Relaxed structures from a DFT study of interstitial F at the C core of the basal 90° Shockley partial in SiC (P63mc)

They can include metastable forms and reference structures, such as a clean host or a free molecule. Learned potentials proposed many of the starting structures, and made any amorphous part.

The defect in the perfect supercell (C448FSi448, charge -1), relaxed in r2SCAN:
897
Lattice="18.6574 -20.1532 -1.5388 18.6574 20.1532 1.5388 0 0 12.3107" pbc="T T T"
Si 17.758 -17.576 0
C 17.765 -15.694 0
Si 15.986 -15.094 0
Si 21.328 -15.088 0
C 15.988 -13.208 0
C 21.325 -13.204 0
Si 14.211 -12.585 0
Si 19.546 -12.578 0
Si 24.878 -12.588 0
C 14.212 -10.692 0
C 19.546 -10.686 0
C 24.877 -10.695 0
Si 10.658 -10.076 0
Si 15.989 -10.068 0
Si 21.324 -10.067 0
Si 26.655 -10.075 0
C 10.659 -8.188 0
C 15.99 -8.181 0
C 21.323 -8.18 0
C 26.655 -8.187 0
Si 7.102 -7.561 0
Si 12.434 -7.554 0
Si 17.767 -7.551 0
Si 23.102 -7.552 0
Si 28.434 -7.558 0
C 7.105 -5.667 0
C 12.436 -5.661 0
C 17.768 -5.658 0
C 23.101 -5.659 0
C 28.433 -5.663 0
Si 5.317 -5.049 0.008
Si 10.656 -5.039 0
Si 15.99 -5.036 0
Si 21.324 -5.036 0
Si 26.658 -5.039 0
Si 31.993 -5.042 -0.001
C 5.333 -3.155 -0.005
C 10.659 -3.151 0
C 26.657 -3.15 0
C 31.99 -3.151 0.002
C 15.991 -3.149 0
C 21.324 -3.149 0
Si 3.552 -2.526 0.014
Si 8.879 -2.522 0.001
Si 14.213 -2.52 0
Si 19.547 -2.519 0
Si 24.881 -2.52 0
Si 30.217 -2.522 0.002
C 3.55 -0.616 0.002
C 8.882 -0.625 0
C 14.213 -0.626 0
C 19.547 -0.627 0
C 24.88 -0.626 0
C 30.215 -0.625 0.001
C 35.565 -0.609 0.001
Si 5.332 0 0
Si 10.657 -0.003 0
Si 15.99 -0.004 0
Si 21.325 -0.004 0
Si 26.659 -0.003 0
Si 31.994 -0.002 0.001
C 18.612 16.887 1.444
Si 20.438 -17.585 1.549
C 15.104 -15.726 1.54
C 20.437 -15.7 1.541
Si 18.654 -15.086 1.545
C 13.325 -13.22 1.539
C 18.656 -13.203 1.541
C 23.99 -13.215 1.541
Si 16.877 -12.58 1.54
Si 22.213 -12.581 1.541
C 11.548 -10.699 1.539
C 16.879 -10.687 1.539
C 22.212 -10.689 1.54
Si 13.323 -10.071 1.539
Si 18.657 -10.066 1.539
Si 23.99 -10.07 1.539
C 7.994 -8.193 1.539
C 13.324 -8.184 1.539
C 18.657 -8.179 1.539
C 23.99 -8.183 1.539
C 29.319 -8.19 1.539
Si 9.768 -7.558 1.539
Si 15.1 -7.552 1.539
Si 20.434 -7.551 1.539
Si 25.768 -7.555 1.539
C 9.771 -5.664 1.539
C 15.102 -5.659 1.539
C 20.434 -5.658 1.539
C 25.767 -5.661 1.539
C 31.098 -5.666 1.539
Si 7.989 -5.042 1.539
Si 13.323 -5.038 1.539
Si 18.657 -5.036 1.539
Si 23.991 -5.037 1.539
Si 29.325 -5.04 1.539
C 7.993 -3.152 1.539
C 29.323 -3.151 1.539
C 13.325 -3.15 1.539
C 18.657 -3.149 1.539
C 23.991 -3.15 1.539
Si 6.207 -2.527 1.539
Si 11.546 -2.521 1.539
Si 16.879 -2.519 1.539
Si 22.214 -2.52 1.539
Si 27.548 -2.521 1.539
Si 32.892 -2.523 1.539
C 6.217 -0.624 1.539
C 11.547 -0.626 1.539
C 16.88 -0.627 1.539
C 22.214 -0.627 1.539
C 27.547 -0.626 1.539
C 32.887 -0.621 1.539
C 0.887 -0.114 1.54
Si 7.992 -0.003 1.539
Si 13.324 -0.003 1.539
Si 18.657 -0.004 1.539
Si 23.992 -0.004 1.539
Si 29.326 -0.002 1.539
Si 34.667 0.006 1.539
Si 2.736 0.08 1.539
C 7.994 1.889 1.539
C 13.324 1.884 1.539
C 18.657 1.882 1.539
C 23.991 1.883 1.539
C 29.323 1.888 1.539
C 34.655 1.905 1.539
C 2.678 1.958 1.539
Si 9.771 2.518 1.539
Si 15.102 2.514 1.539
Si 20.435 2.513 1.539
Si 25.768 2.515 1.539
Si 31.1 2.52 1.539
Si 4.456 2.553 1.539
C 4.45 4.441 1.539
C 9.772 4.413 1.539
C 15.101 4.406 1.539
C 20.434 4.404 1.539
C 25.767 4.409 1.539
C 31.097 4.417 1.539
Si 7.996 5.04 1.539
Si 13.325 5.032 1.538
Si 18.657 5.027 1.539
Si 23.99 5.031 1.539
Si 29.32 5.038 1.539
C 7.996 6.929 1.539
C 13.324 6.917 1.538
C 18.657 6.911 1.538
C 23.99 6.916 1.538
C 29.318 6.926 1.539
Si 16.879 7.544 1.538
Si 22.212 7.545 1.538
Si 11.549 7.554 1.539
Si 27.541 7.556 1.539
C 11.548 9.448 1.539
C 16.878 9.432 1.538
C 22.213 9.433 1.537
C 27.541 9.45 1.539
Si 13.326 10.069 1.539
Si 18.657 10.056 1.537
Si 23.986 10.067 1.538
C 18.656 11.933 1.534
C 13.325 11.957 1.539
C 23.989 11.95 1.536
Si 15.107 12.584 1.54
Si 20.442 12.557 1.528
C 20.455 14.419 1.502
C 15.104 14.48 1.538
Si 16.909 17.617 1.523
Si 18.627 -19.998 1.611
C 18.639 -18.147 1.572
Si 18.673 15.036 1.556
Si 17.754 -17.577 3.105
C 17.76 -15.694 3.092
Si 15.984 -15.094 3.082
Si 21.325 -15.096 3.082
C 15.987 -13.208 3.079
C 21.324 -13.209 3.08
Si 14.211 -12.586 3.078
Si 19.547 -12.578 3.08
Si 24.878 -12.589 3.079
C 14.212 -10.693 3.078
C 19.546 -10.686 3.079
C 24.878 -10.695 3.079
Si 10.658 -10.076 3.078
Si 15.989 -10.068 3.078
Si 21.324 -10.067 3.079
Si 26.655 -10.075 3.078
C 10.659 -8.188 3.078
C 15.99 -8.181 3.078
C 21.323 -8.18 3.078
C 26.655 -8.187 3.078
Si 7.102 -7.561 3.078
Si 12.434 -7.555 3.078
Si 17.767 -7.551 3.078
Si 23.102 -7.552 3.078
Si 28.434 -7.557 3.078
C 7.105 -5.667 3.078
C 12.436 -5.661 3.078
C 17.768 -5.658 3.078
C 23.101 -5.659 3.078
C 28.433 -5.663 3.078
Si 5.317 -5.049 3.07
Si 10.656 -5.04 3.078
Si 15.99 -5.036 3.078
Si 21.324 -5.036 3.078
Si 26.658 -5.039 3.078
Si 31.993 -5.042 3.079
C 5.333 -3.155 3.083
C 10.659 -3.151 3.078
C 26.657 -3.15 3.077
C 31.99 -3.151 3.075
C 15.991 -3.149 3.078
C 21.324 -3.149 3.078
Si 3.552 -2.526 3.064
Si 8.879 -2.522 3.077
Si 14.213 -2.52 3.078
Si 19.547 -2.519 3.078
Si 24.881 -2.52 3.078
Si 30.217 -2.522 3.076
C 3.55 -0.616 3.076
C 8.882 -0.625 3.078
C 14.213 -0.626 3.078
C 19.547 -0.627 3.078
C 24.88 -0.626 3.078
C 30.215 -0.625 3.077
C 35.564 -0.61 3.077
Si 5.332 0 3.079
Si 10.657 -0.003 3.078
Si 15.99 -0.004 3.078
Si 21.325 -0.004 3.078
Si 26.658 -0.003 3.077
Si 31.994 -0.002 3.076
C 5.33 1.897 3.077
C 10.659 1.886 3.078
C 15.991 1.883 3.078
C 21.324 1.882 3.078
C 26.657 1.885 3.078
C 31.988 1.891 3.078
Si 7.107 2.522 3.079
Si 12.436 2.515 3.078
Si 17.768 2.513 3.078
Si 23.102 2.514 3.078
Si 28.434 2.517 3.078
Si 33.763 2.529 3.079
C 7.108 4.418 3.079
C 12.436 4.409 3.078
C 17.768 4.404 3.078
C 23.101 4.406 3.078
C 28.432 4.412 3.078
Si 10.66 5.035 3.078
Si 15.991 5.029 3.078
Si 21.323 5.028 3.078
Si 26.655 5.034 3.078
Si 31.983 5.043 3.078
Si 5.335 5.051 3.08
C 10.66 6.924 3.078
C 15.989 6.913 3.078
C 21.324 6.912 3.078
C 26.654 6.922 3.078
Si 14.212 7.547 3.078
Si 19.546 7.543 3.078
Si 8.885 7.559 3.078
Si 24.876 7.551 3.078
Si 30.205 7.56 3.078
C 14.208 9.436 3.078
C 19.546 9.43 3.078
C 24.877 9.443 3.078
C 8.884 9.453 3.078
Si 10.663 10.075 3.078
Si 15.987 10.054 3.078
Si 21.324 10.057 3.078
Si 26.65 10.073 3.078
C 15.981 11.93 3.078
C 21.326 11.934 3.078
Si 12.442 12.593 3.078
Si 17.759 12.555 3.078
Si 23.1 12.585 3.078
C 17.736 14.418 3.078
C 23.095 14.463 3.078
Si 16.002 15.097 3.078
Si 21.262 15.078 3.078
Si 19.54 16.865 3.077
C 16.011 17.003 3.078
C 21.395 16.972 3.078
F 19.154 18.585 3.059
C 18.655 -18.252 4.618
Si 20.432 -17.622 4.619
C 15.101 -15.73 4.618
C 20.432 -15.724 4.617
Si 18.657 -15.091 4.623
C 13.325 -13.222 4.617
C 18.659 -13.206 4.62
C 23.989 -13.22 4.617
Si 16.879 -12.582 4.618
Si 22.214 -12.584 4.618
C 11.548 -10.699 4.617
C 16.88 -10.689 4.617
C 22.213 -10.69 4.617
Si 13.323 -10.072 4.617
Si 18.657 -10.066 4.617
Si 23.99 -10.071 4.617
C 7.995 -8.192 4.617
C 13.325 -8.184 4.617
C 18.657 -8.179 4.617
C 23.989 -8.183 4.617
C 29.319 -8.19 4.617
Si 9.769 -7.557 4.617
Si 15.1 -7.552 4.617
Si 20.434 -7.551 4.617
Si 25.768 -7.555 4.617
C 9.771 -5.663 4.617
C 15.102 -5.659 4.617
C 20.434 -5.658 4.617
C 25.767 -5.661 4.616
C 31.097 -5.666 4.616
Si 7.99 -5.041 4.615
Si 13.323 -5.038 4.617
Si 18.657 -5.036 4.617
Si 23.991 -5.037 4.616
Si 29.324 -5.04 4.616
C 7.997 -3.151 4.618
C 29.322 -3.151 4.615
C 13.325 -3.15 4.617
C 18.657 -3.149 4.617
C 23.99 -3.15 4.616
Si 6.215 -2.528 4.616
Si 11.546 -2.521 4.617
Si 16.88 -2.519 4.617
Si 22.214 -2.52 4.616
Si 27.548 -2.521 4.616
Si 32.88 -2.528 4.618
C 0.885 -0.613 4.599
C 6.217 -0.625 4.617
C 11.547 -0.626 4.617
C 16.88 -0.627 4.617
C 22.214 -0.627 4.616
C 27.547 -0.626 4.616
C 32.88 -0.625 4.616
Si 2.662 0.007 4.613
Si 7.992 -0.003 4.617
Si 13.324 -0.003 4.617
Si 18.657 -0.004 4.617
Si 23.991 -0.004 4.616
Si 29.325 -0.003 4.616
Si 34.657 0.002 4.617
C 2.663 1.905 4.616
C 7.994 1.889 4.617
C 13.325 1.884 4.617
C 18.657 1.882 4.617
C 23.991 1.883 4.616
C 29.322 1.887 4.616
C 34.649 1.901 4.621
Si 4.442 2.528 4.617
Si 9.771 2.518 4.617
Si 15.102 2.514 4.617
Si 20.435 2.513 4.617
Si 25.768 2.515 4.616
Si 31.098 2.52 4.616
C 4.442 4.425 4.617
C 9.772 4.413 4.617
C 15.102 4.406 4.617
C 20.434 4.404 4.617
C 25.767 4.409 4.616
C 31.096 4.416 4.617
Si 7.996 5.04 4.617
Si 13.325 5.032 4.617
Si 18.657 5.028 4.617
Si 23.99 5.031 4.617
Si 29.319 5.038 4.617
C 7.996 6.929 4.617
C 13.324 6.917 4.617
C 18.657 6.911 4.617
C 23.99 6.916 4.617
C 29.318 6.926 4.617
Si 16.88 7.544 4.617
Si 22.212 7.545 4.617
Si 11.55 7.554 4.617
Si 27.541 7.556 4.617
C 11.548 9.448 4.617
C 16.878 9.432 4.617
C 22.213 9.433 4.618
C 27.541 9.449 4.617
Si 13.327 10.069 4.616
Si 18.658 10.056 4.618
Si 23.986 10.067 4.618
C 18.656 11.933 4.621
C 13.326 11.957 4.617
C 23.988 11.95 4.619
Si 15.107 12.584 4.615
Si 20.442 12.557 4.627
C 15.104 14.48 4.617
Si 18.675 15.039 4.598
Si 16.909 17.618 4.631
C 20.455 14.42 4.654
C 18.613 16.892 4.71
C 21.32 17 6.149
Si 19.528 17.615 6.142
Si 17.769 -17.625 6.156
C 17.768 -15.726 6.155
Si 15.99 -15.106 6.155
Si 21.322 -15.104 6.155
C 15.991 -13.216 6.156
C 21.324 -13.214 6.155
Si 14.213 -12.589 6.156
Si 19.549 -12.577 6.155
Si 24.878 -12.591 6.155
C 14.214 -10.695 6.155
C 19.548 -10.686 6.155
C 24.878 -10.696 6.155
Si 10.659 -10.076 6.155
Si 15.99 -10.069 6.155
Si 21.325 -10.066 6.155
Si 26.655 -10.075 6.155
C 10.66 -8.188 6.155
C 15.99 -8.181 6.155
C 21.324 -8.18 6.155
C 26.654 -8.187 6.155
Si 7.104 -7.56 6.156
Si 12.435 -7.555 6.155
Si 17.767 -7.551 6.155
Si 23.102 -7.552 6.155
Si 28.433 -7.557 6.155
C 7.108 -5.666 6.157
C 12.437 -5.661 6.156
C 17.768 -5.658 6.155
C 23.101 -5.659 6.155
C 28.432 -5.663 6.155
Si 5.327 -5.043 6.154
Si 10.657 -5.039 6.155
Si 15.99 -5.036 6.155
Si 21.324 -5.036 6.155
Si 26.657 -5.038 6.155
Si 31.989 -5.042 6.155
C 5.328 -3.152 6.156
C 10.66 -3.151 6.156
C 26.656 -3.15 6.155
C 31.983 -3.152 6.157
C 15.991 -3.149 6.155
C 21.324 -3.149 6.155
Si 3.546 -2.524 6.151
Si 8.88 -2.522 6.156
Si 14.213 -2.52 6.156
Si 19.547 -2.519 6.155
Si 24.88 -2.52 6.155
Si 30.212 -2.522 6.156
C 3.549 -0.621 6.153
C 8.882 -0.625 6.156
C 14.214 -0.626 6.155
C 19.547 -0.627 6.155
C 24.88 -0.626 6.155
C 30.211 -0.625 6.155
C 35.54 -0.624 6.156
Si -0.001 0 6.156
Si 5.325 -0.002 6.155
Si 10.658 -0.003 6.156
Si 15.991 -0.004 6.155
Si 21.325 -0.004 6.155
Si 26.658 -0.003 6.155
Si 31.99 -0.003 6.155
C 5.328 1.892 6.155
C 10.659 1.886 6.156
C 15.991 1.883 6.155
C 21.324 1.882 6.155
C 26.656 1.885 6.155
C 31.984 1.89 6.156
Si 7.105 2.52 6.156
Si 12.436 2.515 6.156
Si 17.768 2.513 6.155
Si 23.102 2.513 6.155
Si 28.433 2.517 6.155
Si 33.758 2.525 6.157
C 7.106 4.416 6.156
C 12.436 4.409 6.156
C 17.768 4.404 6.155
C 23.101 4.406 6.155
C 28.431 4.412 6.155
Si 5.331 5.044 6.156
Si 10.66 5.035 6.156
Si 15.991 5.03 6.156
Si 21.323 5.028 6.156
Si 26.654 5.034 6.155
Si 31.982 5.042 6.156
C 10.66 6.924 6.156
C 15.99 6.915 6.156
C 21.324 6.912 6.156
C 26.654 6.922 6.155
Si 14.214 7.549 6.155
Si 19.546 7.543 6.156
Si 8.885 7.558 6.156
Si 24.876 7.551 6.156
Si 30.205 7.56 6.156
C 14.212 9.441 6.156
C 19.547 9.431 6.157
C 24.878 9.443 6.157
C 8.884 9.453 6.156
Si 10.663 10.075 6.156
Si 15.991 10.062 6.155
Si 21.326 10.054 6.161
Si 26.651 10.074 6.156
C 15.986 11.943 6.156
C 21.329 11.929 6.165
Si 12.442 12.593 6.155
Si 17.766 12.57 6.164
Si 23.096 12.585 6.156
C 17.762 14.44 6.168
C 23.102 14.48 6.158
Si 16.005 15.099 6.154
Si 21.321 15.096 6.155
C 15.988 16.996 6.159
C 18.655 -18.252 7.693
Si 20.432 -17.622 7.693
C 15.101 -15.73 7.693
C 20.432 -15.724 7.694
Si 18.657 -15.091 7.687
C 13.325 -13.222 7.694
C 18.659 -13.206 7.691
C 23.989 -13.22 7.694
Si 16.879 -12.582 7.693
Si 22.214 -12.584 7.693
C 11.548 -10.699 7.694
C 16.88 -10.689 7.694
C 22.213 -10.69 7.693
Si 13.323 -10.072 7.694
Si 18.657 -10.066 7.694
Si 23.99 -10.071 7.694
C 7.996 -8.192 7.694
C 13.325 -8.184 7.694
C 18.657 -8.179 7.694
C 23.989 -8.183 7.694
C 29.319 -8.19 7.694
Si 9.77 -7.557 7.694
Si 15.101 -7.552 7.694
Si 20.434 -7.551 7.694
Si 25.768 -7.555 7.694
C 9.772 -5.663 7.694
C 15.102 -5.659 7.694
C 20.434 -5.658 7.694
C 25.767 -5.661 7.694
C 31.095 -5.665 7.694
Si 7.992 -5.041 7.694
Si 13.323 -5.037 7.694
Si 18.657 -5.036 7.694
Si 23.991 -5.037 7.694
Si 29.323 -5.04 7.694
C 7.993 -3.151 7.694
C 29.319 -3.151 7.694
C 13.326 -3.15 7.694
C 18.657 -3.149 7.694
C 23.99 -3.15 7.694
Si 6.211 -2.523 7.694
Si 11.547 -2.521 7.694
Si 16.88 -2.519 7.694
Si 22.214 -2.52 7.694
Si 27.546 -2.521 7.694
Si 32.878 -2.524 7.694
C 0.888 -0.625 7.695
C 6.215 -0.624 7.694
C 11.548 -0.626 7.694
C 16.88 -0.627 7.694
C 22.214 -0.627 7.694
C 27.546 -0.626 7.694
C 32.876 -0.625 7.694
Si 2.663 -0.001 7.695
Si 7.991 -0.003 7.694
Si 13.324 -0.003 7.694
Si 18.658 -0.004 7.694
Si 23.992 -0.004 7.694
Si 29.324 -0.003 7.694
Si 34.653 -0.001 7.694
C 2.663 1.895 7.694
C 7.993 1.888 7.694
C 13.325 1.884 7.694
C 18.657 1.882 7.694
C 23.991 1.883 7.694
C 29.32 1.887 7.694
C 34.649 1.894 7.694
Si 4.44 2.522 7.694
Si 9.77 2.517 7.694
Si 15.102 2.514 7.694
Si 20.435 2.512 7.694
Si 25.768 2.515 7.694
Si 31.096 2.519 7.694
C 4.441 4.421 7.694
C 9.771 4.413 7.694
C 15.101 4.406 7.695
C 20.434 4.403 7.694
C 25.767 4.408 7.694
C 31.095 4.416 7.694
Si 7.995 5.039 7.694
Si 13.325 5.033 7.695
Si 18.657 5.028 7.694
Si 23.99 5.03 7.694
Si 29.318 5.037 7.694
C 7.996 6.928 7.694
C 13.325 6.92 7.695
C 18.657 6.912 7.695
C 23.99 6.916 7.695
C 29.318 6.926 7.694
Si 16.88 7.547 7.694
Si 22.213 7.544 7.696
Si 11.55 7.555 7.694
Si 27.541 7.556 7.694
C 11.549 9.449 7.694
C 16.88 9.438 7.695
C 22.215 9.432 7.698
C 27.542 9.45 7.694
Si 13.328 10.071 7.694
Si 18.66 10.06 7.696
Si 23.988 10.068 7.695
C 18.661 11.941 7.699
C 13.326 11.959 7.695
C 23.989 11.956 7.696
Si 15.107 12.588 7.694
Si 20.435 12.582 7.693
C 15.102 14.483 7.695
C 20.435 14.478 7.697
Si 18.655 15.099 7.687
C 18.66 16.997 7.699
Si 16.887 17.624 7.69
Si 17.753 -17.576 9.206
C 17.76 -15.694 9.219
Si 15.984 -15.094 9.229
Si 21.325 -15.095 9.229
C 15.987 -13.208 9.232
C 21.324 -13.209 9.231
Si 14.211 -12.586 9.233
Si 19.547 -12.578 9.231
Si 24.878 -12.589 9.232
C 14.212 -10.692 9.233
C 19.546 -10.686 9.232
C 24.877 -10.695 9.232
Si 10.659 -10.076 9.233
Si 15.989 -10.068 9.233
Si 21.324 -10.067 9.232
Si 26.655 -10.075 9.233
C 10.66 -8.188 9.233
C 15.99 -8.181 9.233
C 21.323 -8.18 9.233
C 26.655 -8.187 9.233
Si 7.105 -7.56 9.233
Si 12.435 -7.555 9.233
Si 17.767 -7.551 9.233
Si 23.102 -7.552 9.233
Si 28.433 -7.557 9.233
C 7.108 -5.666 9.232
C 12.437 -5.661 9.233
C 17.768 -5.658 9.233
C 23.101 -5.659 9.233
C 28.432 -5.663 9.233
Si 5.327 -5.043 9.235
Si 10.657 -5.039 9.233
Si 15.99 -5.036 9.233
Si 21.324 -5.036 9.233
Si 26.657 -5.038 9.233
Si 31.989 -5.042 9.233
C 5.328 -3.152 9.233
C 10.66 -3.151 9.233
C 26.656 -3.15 9.233
C 31.983 -3.152 9.232
C 15.991 -3.149 9.233
C 21.324 -3.149 9.233
Si 3.546 -2.524 9.238
Si 8.88 -2.522 9.233
Si 14.213 -2.52 9.233
Si 19.547 -2.519 9.233
Si 24.88 -2.52 9.233
Si 30.212 -2.522 9.232
C 3.549 -0.621 9.236
C 8.882 -0.625 9.233
C 14.214 -0.626 9.233
C 19.547 -0.627 9.233
C 24.88 -0.626 9.233
C 30.211 -0.625 9.233
C 35.54 -0.624 9.233
Si -0.001 0 9.234
Si 5.325 -0.002 9.234
Si 10.658 -0.003 9.233
Si 15.991 -0.004 9.233
Si 21.325 -0.004 9.233
Si 26.658 -0.003 9.233
Si 31.99 -0.003 9.234
C 5.328 1.892 9.234
C 10.659 1.886 9.233
C 15.991 1.883 9.233
C 21.324 1.882 9.233
C 26.656 1.885 9.233
C 31.984 1.89 9.232
Si 7.105 2.52 9.233
Si 12.436 2.516 9.233
Si 17.768 2.513 9.233
Si 23.102 2.513 9.233
Si 28.433 2.517 9.233
Si 33.758 2.525 9.231
C 7.106 4.416 9.233
C 12.436 4.409 9.233
C 17.767 4.404 9.233
C 23.101 4.405 9.233
C 28.432 4.412 9.233
Si 5.331 5.044 9.232
Si 10.66 5.036 9.233
Si 15.991 5.03 9.233
Si 21.323 5.027 9.233
Si 26.655 5.034 9.233
Si 31.982 5.042 9.232
C 10.66 6.924 9.233
C 15.99 6.916 9.233
C 21.323 6.91 9.233
C 26.655 6.922 9.233
Si 19.547 7.543 9.233
Si 8.885 7.558 9.233
Si 14.215 7.552 9.233
Si 24.877 7.551 9.233
Si 30.205 7.56 9.233
C 14.214 9.444 9.233
C 19.549 9.432 9.233
C 24.879 9.444 9.233
C 8.885 9.453 9.233
Si 10.663 10.075 9.233
Si 15.994 10.068 9.233
Si 21.325 10.063 9.233
Si 26.652 10.074 9.233
C 15.992 11.953 9.233
C 21.325 11.95 9.233
Si 12.441 12.593 9.233
Si 17.773 12.585 9.233
Si 23.098 12.59 9.233
C 17.77 14.479 9.233
C 23.099 14.485 9.233
Si 15.997 15.106 9.233
Si 21.316 15.108 9.233
C 15.993 16.999 9.233
C 21.324 17.001 9.233
Si 19.543 17.619 9.233
Si 18.627 -19.995 10.701
C 18.638 -18.145 10.738
Si 20.438 -17.584 10.762
C 15.105 -15.726 10.771
C 20.437 -15.7 10.77
Si 18.654 -15.086 10.766
C 13.325 -13.22 10.772
C 18.656 -13.202 10.77
C 23.989 -13.215 10.77
Si 16.877 -12.579 10.771
Si 22.213 -12.581 10.77
C 11.548 -10.699 10.772
C 16.879 -10.687 10.772
C 22.212 -10.689 10.771
Si 13.323 -10.071 10.772
Si 18.657 -10.066 10.772
Si 23.99 -10.07 10.771
C 7.995 -8.192 10.772
C 13.325 -8.184 10.772
C 18.657 -8.179 10.772
C 23.99 -8.183 10.772
C 29.319 -8.19 10.772
Si 9.769 -7.557 10.772
Si 15.1 -7.552 10.772
Si 20.434 -7.551 10.772
Si 25.768 -7.555 10.772
C 9.771 -5.663 10.772
C 15.102 -5.659 10.772
C 20.434 -5.658 10.772
C 25.767 -5.661 10.772
C 31.097 -5.666 10.772
Si 7.99 -5.041 10.773
Si 13.323 -5.038 10.772
Si 18.657 -5.036 10.772
Si 23.991 -5.037 10.772
Si 29.324 -5.04 10.772
C 7.996 -3.151 10.77
C 29.322 -3.151 10.773
C 13.325 -3.15 10.772
C 18.658 -3.149 10.772
C 23.99 -3.15 10.772
Si 6.215 -2.528 10.773
Si 11.546 -2.521 10.772
Si 16.88 -2.519 10.772
Si 22.214 -2.52 10.772
Si 27.548 -2.521 10.772
Si 32.879 -2.528 10.771
C 0.884 -0.613 10.791
C 6.217 -0.625 10.772
C 11.547 -0.626 10.772
C 16.88 -0.627 10.772
C 22.214 -0.627 10.772
C 27.547 -0.626 10.772
C 32.88 -0.625 10.773
Si 2.661 0.007 10.776
Si 7.992 -0.003 10.772
Si 13.324 -0.003 10.772
Si 18.658 -0.004 10.772
Si 23.992 -0.004 10.772
Si 29.325 -0.003 10.773
Si 34.657 0.002 10.771
C 2.663 1.905 10.773
C 7.994 1.888 10.771
C 13.325 1.884 10.772
C 18.657 1.882 10.772
C 23.991 1.883 10.772
C 29.322 1.887 10.772
C 34.649 1.902 10.768
Si 4.441 2.528 10.771
Si 9.771 2.518 10.772
Si 15.102 2.514 10.772
Si 20.435 2.512 10.772
Si 25.768 2.515 10.772
Si 31.098 2.52 10.772
C 4.442 4.425 10.772
C 9.772 4.413 10.772
C 15.101 4.406 10.772
C 20.434 4.403 10.772
C 25.767 4.408 10.772
C 31.096 4.416 10.772
Si 7.996 5.04 10.771
Si 13.325 5.033 10.772
Si 18.657 5.028 10.772
Si 23.99 5.03 10.772
Si 29.319 5.038 10.772
C 7.996 6.929 10.771
C 13.325 6.919 10.771
C 18.657 6.912 10.771
C 23.99 6.916 10.771
C 29.319 6.926 10.772
Si 16.88 7.547 10.771
Si 22.213 7.544 10.77
Si 11.55 7.555 10.772
Si 27.541 7.556 10.772
C 11.549 9.449 10.772
C 16.88 9.438 10.771
C 22.215 9.432 10.768
C 27.542 9.45 10.772
Si 13.328 10.071 10.772
Si 18.661 10.06 10.77
Si 23.988 10.068 10.771
C 18.661 11.94 10.767
C 13.326 11.959 10.771
C 23.989 11.956 10.77
Si 15.107 12.588 10.772
Si 20.435 12.581 10.773
C 15.102 14.482 10.771
C 20.435 14.478 10.769
Si 18.654 15.098 10.779
C 18.66 16.996 10.766
Si 16.887 17.624 10.776
C 5.33 1.896 12.311
C 10.659 1.886 12.311
C 15.991 1.883 12.311
C 21.324 1.882 12.311
C 26.657 1.885 12.311
C 31.988 1.891 12.311
Si 7.107 2.522 12.31
Si 12.436 2.515 12.311
Si 17.768 2.513 12.311
Si 23.102 2.513 12.311
Si 28.434 2.517 12.311
Si 33.763 2.529 12.309
C 7.108 4.418 12.31
C 12.436 4.409 12.31
C 17.767 4.404 12.31
C 23.101 4.406 12.311
C 28.432 4.412 12.311
Si 10.66 5.036 12.31
Si 15.991 5.03 12.31
Si 21.323 5.028 12.31
Si 26.655 5.034 12.311
Si 31.983 5.043 12.31
Si 5.335 5.051 12.308
C 10.66 6.924 12.31
C 15.99 6.915 12.31
C 21.324 6.912 12.31
C 26.654 6.922 12.311
Si 14.214 7.549 12.311
Si 19.546 7.543 12.31
Si 8.885 7.559 12.31
Si 24.877 7.551 12.31
Si 30.205 7.56 12.311
C 14.212 9.441 12.31
C 19.547 9.431 12.309
C 24.878 9.443 12.309
C 8.884 9.453 12.31
Si 10.663 10.075 12.31
Si 15.99 10.062 12.311
Si 21.326 10.054 12.305
Si 26.651 10.074 12.31
C 15.986 11.943 12.31
C 21.329 11.929 12.301
Si 12.442 12.593 12.311
Si 17.766 12.569 12.302
Si 23.096 12.585 12.31
C 17.762 14.438 12.297
C 23.102 14.48 12.308
Si 16.004 15.099 12.311
Si 21.321 15.095 12.311
C 15.987 16.996 12.307
C 21.319 17 12.317
Si 19.527 17.614 12.324
